Relaxed surfaces of MgCdS2 (R32)

Miller indices refer to the conventional cell with roughly a = 10.0 Å, c = 12.3 Å. A slab's termination, or an adsorbate's site, needn't be the most stable one. Unless it was free, the lattice is the bulk crystal's, which may come from another functional.

A (01-12) slab (9 Cd, 9 Mg and 18 S atoms), relaxed in r2SCAN:
36
Lattice="7.0855 0 0 0 10.014 0 0 0 27.0055" pbc="T T F"
S 1.717 1.26 7.046
S 5.415 3.828 7.097
Mg 5.327 6.013 7.848
Cd 1.825 9.048 7.84
Mg 0.002 2.523 8.339
Cd 3.574 2.538 8.256
S 0.033 7.43 8.615
S 3.548 7.416 8.691
S 1.728 3.757 9.639
S 5.38 1.343 9.74
Mg 1.752 6.169 9.839
Cd 5.368 8.841 9.835
Mg 5.31 1.288 12.217
Cd 1.751 3.669 12.184
S 1.688 6.238 12.27
S 5.366 8.85 12.36
S 3.525 2.393 13.503
S 7.067 2.407 13.503
Cd 3.525 7.513 13.503
Mg 7.067 7.511 13.503
S 1.683 8.85 14.646
S 5.361 6.238 14.736
Mg 1.739 1.288 14.788
Cd 5.298 3.669 14.822
Mg 5.297 6.169 17.166
Cd 1.681 8.841 17.171
S 1.669 1.343 17.266
S 5.321 3.757 17.367
S 3.501 7.416 18.315
S 7.017 7.43 18.391
Cd 3.476 2.538 18.75
Mg 7.048 2.523 18.667
Mg 1.722 6.013 19.157
Cd 5.224 9.048 19.166
S 1.634 3.828 19.909
S 5.333 1.26 19.959

A (11-20) slab (9 Cd, 9 Mg and 18 S atoms), relaxed in r2SCAN with the first 12 atoms held:
36
Lattice="7.0855 0 0 0.0182 10.0268 0 0 0 26.9487" pbc="T T F"
S 1.709 1.299 12.248
Mg 1.771 3.765 12.197
Mg 5.333 6.262 12.197
S 5.395 8.728 12.248
S 0.009 5.013 13.362
S 3.552 5.013 13.362
Mg 0 0 13.464
Cd 3.543 0 13.471
Cd 5.333 3.752 14.697
Cd 1.771 6.275 14.697
S 5.381 1.207 14.752
S 1.722 8.82 14.752
S 5.401 3.695 7.107
S 1.703 6.331 7.107
Mg 5.305 1.482 7.75
Mg 1.799 8.544 7.75
Cd 3.552 5.013 8.243
Mg 0.009 5.013 8.328
S 0 0 8.411
S 3.543 0 8.476
Cd 1.74 1.371 9.707
S 1.727 3.863 9.723
S 5.377 6.164 9.723
Cd 5.364 8.656 9.707
Mg 5.341 1.323 17.173
Mg 1.763 8.704 17.173
S 5.38 3.755 17.286
S 1.724 6.272 17.286
S 3.543 0 18.225
S 0 0 18.284
Mg 0.009 5.013 18.601
Cd 3.552 5.013 18.672
Cd 1.785 1.571 19.127
Cd 5.318 8.455 19.127
S 1.703 3.793 19.938
S 5.401 6.234 19.938

A (0001) slab (9 Cd, 9 Mg and 18 S atoms), relaxed in r2SCAN with the first 12 atoms held:
36
Lattice="10.014 0 0 -5.007 8.6724 0 0 0 24.6202" pbc="T T F"
Mg 1.247 3.622 11.286
S -1.206 3.693 11.286
Mg -2.493 5.782 11.286
S 2.411 5.782 11.286
S -1.206 7.87 11.286
Mg 1.247 7.941 11.286
Cd 2.52 0 13.334
S 7.419 0 13.334
Cd -1.26 2.183 13.334
S 1.298 2.248 13.334
S -3.709 6.425 13.334
Cd 3.747 6.49 13.334
S -1.117 2.198 7.086
S 3.662 6.606 7.086
S -2.545 8.541 7.086
Mg 7.891 0.094 7.583
Mg 1.143 1.792 7.583
Mg 5.987 6.787 7.583
Cd 3.767 0.569 9.137
Cd 7.637 2.978 9.137
Cd 3.617 5.125 9.137
S 6.334 0.725 9.295
S 2.468 2.825 9.295
S 6.219 5.123 9.295
Mg 6.327 0.712 15.426
S 3.862 0.815 15.351
Mg 2.46 2.836 15.426
S 7.377 2.937 15.351
S 3.782 4.92 15.351
Mg 6.233 5.124 15.426
Cd -1.096 3.994 17.04
Cd 2.096 5.726 17.04
Cd -1 7.624 17.04
S 1.206 3.441 17.464
S -2.63 5.908 17.464
S 1.424 7.996 17.464

A (02-21) slab (9 Cd, 9 Mg and 18 S atoms), relaxed in r2SCAN with the first 12 atoms held:
36
Lattice="10.014 0 0 -5.007 8.6872 0 0 0 24.7529" pbc="T T F"
S -1.206 5.092 11.279
Mg 1.247 5.068 11.346
Mg 1.247 0.718 11.363
S 8.808 0.695 11.429
S 2.412 2.893 11.354
Cd 7.527 2.893 11.354
S 1.298 6.542 13.324
S 2.411 0 13.399
Mg 7.521 0 13.399
Cd 3.747 2.167 13.413
Cd -1.26 6.52 13.385
S 6.305 2.145 13.474
S 3.669 2.172 7.096
S 7.416 0.13 7.216
S -1.132 6.343 7.266
Mg 5.996 1.949 7.634
Mg 1.115 6.868 7.693
Cd -2.008 8.618 7.669
Cd 3.62 3.57 9.211
Cd 3.773 8.099 9.224
S 6.219 3.666 9.288
Mg -2.438 5.743 9.251
S 2.482 5.851 9.37
S -3.679 7.89 9.42
S 3.857 7.985 15.331
S -2.633 5.746 15.406
Mg 6.236 3.548 15.5
S 3.781 3.688 15.469
Cd 2.411 5.887 15.529
Mg -3.69 7.995 15.489
Cd 9.032 1.135 17.051
Mg 2.176 2.989 17.094
Cd -1.121 4.673 17.114
S 1.436 0.792 17.44
S 7.345 2.776 17.556
S 1.189 5.115 17.617

A (10-10) slab (12 Cd, 12 Mg and 24 S atoms), relaxed in r2SCAN:
48
Lattice="10.014 0 0 0 12.2882 0 0 0 24.6572" pbc="T T F"
S 6.348 0.044 7.098
S 3.55 6.17 7.33
Mg 4.054 0.145 7.785
S 2.597 1.972 7.87
Cd 5.929 6.462 7.86
S 7.687 8.092 7.85
Mg 2.765 8.076 8.416
Cd 7.147 1.843 8.46
Cd 6.503 10.223 8.509
Mg 3.629 4.066 8.64
S 3.859 10.207 8.74
S 6.105 4.102 8.885
Cd 1.327 1.977 10.028
Mg 8.706 8.173 10.069
S 1.173 8.225 10.175
S 8.745 2.081 10.345
S 7.634 10.262 10.843
S 2.529 4.101 10.855
Mg 7.48 4.111 10.913
Cd 2.487 10.258 10.93
S 8.698 6.158 11.488
S 1.211 0.019 11.651
Cd 1.228 6.123 11.666
Mg 8.772 12.286 11.686
Mg 3.765 4.099 12.972
S 6.218 4.077 13.006
Cd 6.235 10.262 12.991
S 3.691 10.226 13.169
Cd 7.494 6.126 13.727
Mg 2.473 12.273 13.744
S 2.627 6.123 13.815
S 7.536 12.283 13.802
S 3.738 2.015 14.312
S 6.18 8.159 14.482
Cd 6.335 2.119 14.629
Mg 3.699 8.211 14.589
S 1.098 12.282 15.773
S 8.866 6.178 15.918
Mg 8.636 0.03 16.018
Cd 1.496 6.161 16.148
Cd 2.14 2.254 16.197
Mg 7.772 8.308 16.241
S 7.604 2.124 16.788
S 2.679 8.292 16.807
Cd 0.922 9.923 16.798
Mg 9.061 3.952 16.872
S 8.557 10.214 17.328
S 1.341 4.053 17.559

A (10-14) slab (12 Cd, 12 Mg and 24 S atoms), relaxed in r2SCAN:
48
Lattice="10.014 0 0 0 12.2672 0 0 0 24.5682" pbc="T T F"
S 1.338 10.122 7.134
S 8.573 4.114 7.164
S 2.655 2.132 7.831
Cd 0.937 3.796 7.753
S 7.555 8.254 7.773
Mg 9.056 10.057 7.768
Mg 2.187 8.322 8.349
Cd 7.796 2.226 8.41
Mg 8.615 6.193 8.548
Cd 1.479 12.249 8.499
S 1.094 6.204 8.672
S 8.868 12.229 8.846
Mg 3.704 2.065 10.038
Cd 6.335 8.263 9.958
S 3.728 8.247 10.169
S 6.179 1.924 10.259
Cd 2.458 6.142 10.84
S 7.55 6.131 10.789
S 2.638 12.255 10.81
Mg 7.508 12.241 10.91
S 3.691 4.03 11.523
S 6.218 10.272 11.52
Cd 6.238 4.105 11.636
Mg 3.768 10.244 11.636
Cd 1.231 0.009 12.932
Mg 8.775 6.137 12.933
S 8.698 0.083 13.045
S 1.211 6.109 13.048
Mg 2.501 4.14 13.659
Cd 7.465 10.239 13.728
S 7.645 4.126 13.758
S 2.543 10.249 13.779
S 1.172 2.19 14.309
S 8.735 8.134 14.399
Mg 8.711 2.048 14.53
Cd 1.327 8.118 14.61
S 3.861 4.152 15.722
S 6.101 10.177 15.896
Mg 3.608 10.188 16.02
Cd 6.486 4.132 16.07
Cd 2.789 1.888 16.158
Mg 7.194 8.059 16.22
S 7.662 1.981 16.737
Cd 5.944 0.317 16.815
Mg 4.049 6.324 16.8
S 2.548 8.126 16.796
S 3.566 -0.001 17.404
S 6.345 6.259 17.434

A (01-11) slab (15 Cd, 15 Mg and 30 S atoms), relaxed in r2SCAN with the first 20 atoms held:
60
Lattice="10.014 0 0 -5.007 15.0403 0 0 0 26.2468" pbc="T T F"
S -2.596 8.36 11.316
Mg 2.514 8.36 11.316
Mg 6.254 2.925 11.914
Cd -1.26 10.442 11.918
S 3.801 2.884 11.972
S 1.298 10.404 11.971
Cd 2.52 5.02 12.497
S 7.419 5.02 12.497
S 3.801 7.156 13.022
S -3.709 14.676 13.022
Mg 6.254 7.115 13.08
Cd 3.747 14.638 13.075
Mg 2.514 1.68 13.678
S 7.418 1.68 13.678
S 1.298 3.724 14.333
Cd 8.754 3.761 14.28
S -1.206 11.244 14.333
Mg 1.247 11.285 14.276
Cd -2.487 13.38 14.859
S 2.412 13.38 14.859
S 8.922 1.025 7.189
Mg 1.141 1.487 7.703
S 2.425 3.498 7.756
Cd 8.031 3.096 8.182
S -1.334 5.42 8.199
S 1.279 12.884 8.165
Mg 1.001 5.13 8.671
Cd -0.95 13.163 8.917
Mg 2.53 14.891 8.867
S 2.5 0.076 9.096
Cd 3.8 2.302 9.496
S 3.754 9.414 9.474
S 6.336 1.926 9.651
Cd 2.513 11.561 9.968
Mg 5.968 9.783 10.053
S -2.637 11.757 10.197
Cd -1.4 6.205 10.598
S 1.187 6.325 10.742
S 3.761 13.744 10.673
Mg -3.832 13.844 10.734
S 3.888 0.471 15.312
Cd 3.82 7.949 15.433
S 6.338 8.08 15.372
Mg 6.341 0.49 15.522
S 2.464 10.039 16.004
Cd 4.072 12.024 16.127
Mg -2.469 10.13 16.163
S -1.232 4.75 16.646
Mg 1.201 4.484 16.656
S -3.676 12.197 16.794
S 2.367 6.622 17.086
Mg 0.99 8.593 17.251
Cd 7.508 6.928 17.379
Cd 4.001 1.773 17.463
S 6.434 1.427 17.779
S -1.192 8.997 17.926
Mg 7.162 3.648 18.007
S 2.325 3.215 18.432
Cd 3.888 5.131 18.504
S 6.173 5.545 19.081

A (01-15) slab (15 Cd, 15 Mg and 30 S atoms), relaxed in r2SCAN with the first 20 atoms held:
60
Lattice="10.014 0 0 5.007 15.0232 0 0 0 26.2219" pbc="T T F"
Cd 7.527 10.019 11.325
S 12.426 10.019 11.325
S 3.801 0.345 11.938
Mg 6.254 0.413 11.919
Cd 3.747 7.919 11.921
S 6.305 7.857 11.938
Mg 7.521 13.359 12.508
S 12.425 13.359 12.508
S 1.298 3.838 13.077
Cd 8.754 3.775 13.095
S 8.808 11.349 13.077
Mg 11.261 11.281 13.096
Cd 2.52 1.675 13.69
S 7.419 1.675 13.69
S 3.801 7.024 14.303
Mg 6.254 7.092 14.284
S 6.305 14.536 14.303
Cd 13.761 14.598 14.285
Mg 2.514 5.015 14.872
S 7.418 5.015 14.872
S 8.941 2.153 7.138
Mg 1.171 1.821 7.7
S 7.483 14.85 7.703
Mg 7.918 0.273 8.168
S 6.285 5.63 8.216
S 13.683 13.069 8.234
Mg 6.001 13.299 8.681
Cd 7.581 3.527 8.794
Cd 4.069 5.165 8.922
S 2.489 3.236 9.143
S 8.758 8.821 9.439
Cd 3.806 0.99 9.487
S 6.341 1.339 9.626
Mg 7.519 6.796 10.034
Mg 10.983 8.588 10.05
S 2.394 6.631 10.163
Cd 13.62 12.196 10.596
S 8.78 4.755 10.721
Mg 11.198 4.581 10.756
S 6.193 12.185 10.798
S 3.89 3.021 15.376
S 11.35 10.413 15.425
Mg 6.344 2.888 15.525
Cd 8.833 10.503 15.469
S 7.478 8.375 15.98
Cd 9.078 6.392 16.131
Cd 12.568 8.233 16.237
S 13.796 13.54 16.621
Mg 6.212 13.875 16.66
S 11.337 6.061 16.768
S 7.369 11.754 17.149
Mg 5.999 9.787 17.274
Mg 12.528 11.492 17.315
Cd 3.988 1.674 17.497
S 6.426 2.062 17.837
S 3.811 9.543 17.994
Cd 12.096 14.775 18.001
S 2.36 0.148 18.409
Cd 8.92 13.25 18.522
S 11.192 12.71 19.042

A (12-32) slab (12 Cd, 12 Mg and 24 S atoms), relaxed in r2SCAN with the first 24 atoms held:
48
Lattice="10.0269 0 0 0.0128 12.2672 0 0 0 24.6082" pbc="T T F"
S 1.315 10.225 10.082
Mg 1.258 4.091 10.171
S 3.724 4.166 10.188
Mg 3.781 10.216 10.159
Cd 0.006 0.016 10.875
S 0.013 6.061 10.938
Mg 5.026 6.145 10.879
S 5.033 12.195 10.938
S 3.822 8.181 11.528
Cd 3.761 2.048 11.622
S 1.217 2.123 11.634
Cd 1.278 8.167 11.603
S 6.329 6.137 12.974
Mg 6.271 0.004 13.063
S 8.737 0.079 13.08
Mg 8.795 6.129 13.051
S 5.026 1.974 13.83
Mg 0.013 2.057 13.771
S 0.019 8.108 13.83
Cd 5.033 8.196 13.767
S 8.836 4.094 14.42
Cd 6.291 4.08 14.495
Cd 8.788 10.227 14.514
S 6.243 10.303 14.526
S 6.227 2.056 7.118
S 8.836 8.266 7.234
Mg 8.522 2.217 7.812
Mg 6.533 8.376 7.848
S 0.085 3.919 8.007
S 4.903 10.055 7.973
Cd 5.351 3.909 8.332
Mg 9.748 10.103 8.321
Cd 6.078 12.193 8.546
Cd 8.969 6.092 8.57
S 8.712 12.235 8.682
S 6.35 6.166 8.815
S 1.434 2.057 15.782
S 3.596 8.275 15.904
Mg 3.919 2.074 16.043
Mg 1.097 8.234 16.065
Cd 0.414 4.293 16.31
Mg 4.698 10.372 16.33
S 5.09 4.12 16.757
S 9.944 10.252 16.796
Cd 1.591 11.962 16.836
Cd 3.477 5.879 16.871
S 3.945 0.021 17.427
S 1.113 6.223 17.534

A (02-21) slab (18 Cd, 18 Mg and 36 S atoms), relaxed in r2SCAN:
72
Lattice="10.014 0 0 0 17.3745 0 0 0 26.7976" pbc="T T F"
S 3.608 2.173 7.164
S 7.372 0.205 7.286
S 3.876 15.057 7.307
Mg 6.109 15.603 7.732
Mg 5.908 1.977 7.753
Cd 2.961 17.302 7.768
S 1.282 12.19 9.076
Cd 3.457 3.71 9.169
S 2.319 5.953 9.238
Mg 2.511 14.329 9.221
S 6.497 7.936 9.325
Cd 8.759 16.833 9.257
S 6.109 3.708 9.41
S 7.488 14.57 9.409
S 1.281 16.508 9.48
Mg 7.274 5.784 9.741
Cd 4.095 7.484 9.744
Cd 9.058 12.622 9.757
Cd 2.46 11.496 11.208
S 8.867 5.036 11.334
Mg 1.333 5.158 11.328
Mg 6.37 9.384 11.301
S 3.767 13.712 11.259
Mg 1.228 0.703 11.394
S 2.334 2.909 11.35
Cd 7.499 2.89 11.436
S 3.915 9.382 11.433
S 7.451 11.628 11.401
Mg 6.201 13.764 11.352
S 8.793 0.723 11.463
S 6.229 15.252 13.302
S 2.428 0 13.399
Mg 7.469 0 13.399
Cd 3.663 2.235 13.429
S 1.359 6.569 13.359
Cd 8.836 6.558 13.387
Mg 2.629 8.687 13.399
S 7.471 8.687 13.399
S 1.359 10.806 13.438
Cd 8.836 10.817 13.41
Cd 3.663 15.14 13.369
S 6.229 2.123 13.496
S 8.793 16.652 15.335
Mg 6.201 3.611 15.445
S 7.451 5.747 15.396
S 3.915 7.992 15.364
S 2.334 14.466 15.447
Cd 7.499 14.485 15.361
Mg 1.228 16.672 15.403
S 3.767 3.663 15.539
Mg 6.37 7.99 15.497
Mg 1.333 12.216 15.469
S 8.867 12.338 15.464
Cd 2.46 5.878 15.589
Cd 9.058 4.753 17.041
Cd 4.095 9.89 17.053
Mg 7.274 11.59 17.057
S 1.281 0.867 17.318
S 7.488 2.804 17.389
S 6.109 13.667 17.387
Cd 8.759 0.542 17.541
S 6.497 9.439 17.473
Mg 2.511 3.046 17.576
S 2.319 11.421 17.56
Cd 3.457 13.665 17.629
S 1.282 5.185 17.722
Cd 2.961 0.072 19.03
Mg 5.908 15.398 19.044
Mg 6.109 1.772 19.065
S 3.876 2.318 19.49
S 7.372 17.169 19.512
S 3.608 15.202 19.634

A (0001) slab (18 Cd, 18 Mg and 36 S atoms), relaxed in r2SCAN:
72
Lattice="10.014 0 0 0 17.3448 0 0 0 26.6682" pbc="T T F"
S 8.914 2.167 7.142
S 2.433 17.133 7.145
S 8.629 15.268 7.155
Mg 1.144 1.733 7.639
Mg 7.882 0.09 7.676
Mg 0.92 15.412 7.684
Cd 7.56 3.088 9.08
S 6.286 5.288 9.089
Cd 8.492 13.678 9.115
Cd 3.77 0.477 9.159
S 1.434 9.332 9.171
S 7.333 11.426 9.189
S 6.308 0.777 9.352
S 2.479 2.749 9.373
S 1.116 13.765 9.429
Cd 9.042 9.81 9.635
Cd 4.054 4.695 9.666
Cd 2.231 11.514 9.721
Mg 7.478 5.836 11.175
Mg 1.343 7.961 11.223
Mg 1.192 3.624 11.303
S 8.778 3.753 11.259
S 2.439 5.748 11.281
S 8.901 7.87 11.276
Mg 6.321 12.205 11.277
S 7.34 14.433 11.291
S 3.801 16.505 11.327
Mg 6.247 16.626 11.326
S 3.842 12.418 11.365
Mg 2.484 14.465 11.367
Cd 2.472 0 13.334
S 7.449 0 13.334
S 1.231 2.226 13.31
Cd 8.679 2.25 13.319
Cd 3.804 6.518 13.301
S 6.342 6.458 13.295
S 2.441 8.672 13.334
Cd 7.631 8.672 13.334
Cd 8.679 15.095 13.349
Cd 3.804 10.827 13.367
S 6.342 10.887 13.374
S 1.231 15.118 13.358
Mg 6.247 0.719 15.342
S 3.801 0.84 15.342
Mg 2.484 2.88 15.301
S 3.842 4.927 15.303
S 7.34 2.912 15.377
Mg 6.321 5.14 15.391
Mg 1.343 9.384 15.445
S 8.901 9.474 15.392
S 2.439 11.597 15.388
S 8.778 13.592 15.409
Mg 1.192 13.721 15.366
Mg 7.478 11.509 15.493
Cd 2.231 5.831 16.947
Cd 9.042 7.535 17.033
Cd 4.054 12.649 17.002
S 1.116 3.58 17.24
S 2.479 14.596 17.296
S 6.308 16.568 17.317
S 7.333 5.919 17.479
S 1.434 8.012 17.497
Cd 3.77 16.868 17.509
Cd 8.492 3.667 17.553
S 6.286 12.057 17.579
Cd 7.56 14.257 17.588
Mg 0.92 1.932 18.984
Mg 1.144 15.612 19.03
Mg 7.882 17.254 18.992
S 2.433 0.212 19.523
S 8.629 2.077 19.513
S 8.914 15.178 19.526
